Relaxed crystal structures

TiTaAlC (P63mc), relaxed in r2SCAN:
{"group": "P6_3mc", "cell": {"a": 3.058, "c": 13.834}, "sites": [["Ti", "2b", "1/3", "2/3", 0], ["Ta", "2b", "1/3", "2/3", 0.3251], ["Al", "2b", "1/3", "2/3", 0.6622], ["C", "2a", 0, 0, 0.4171]]}
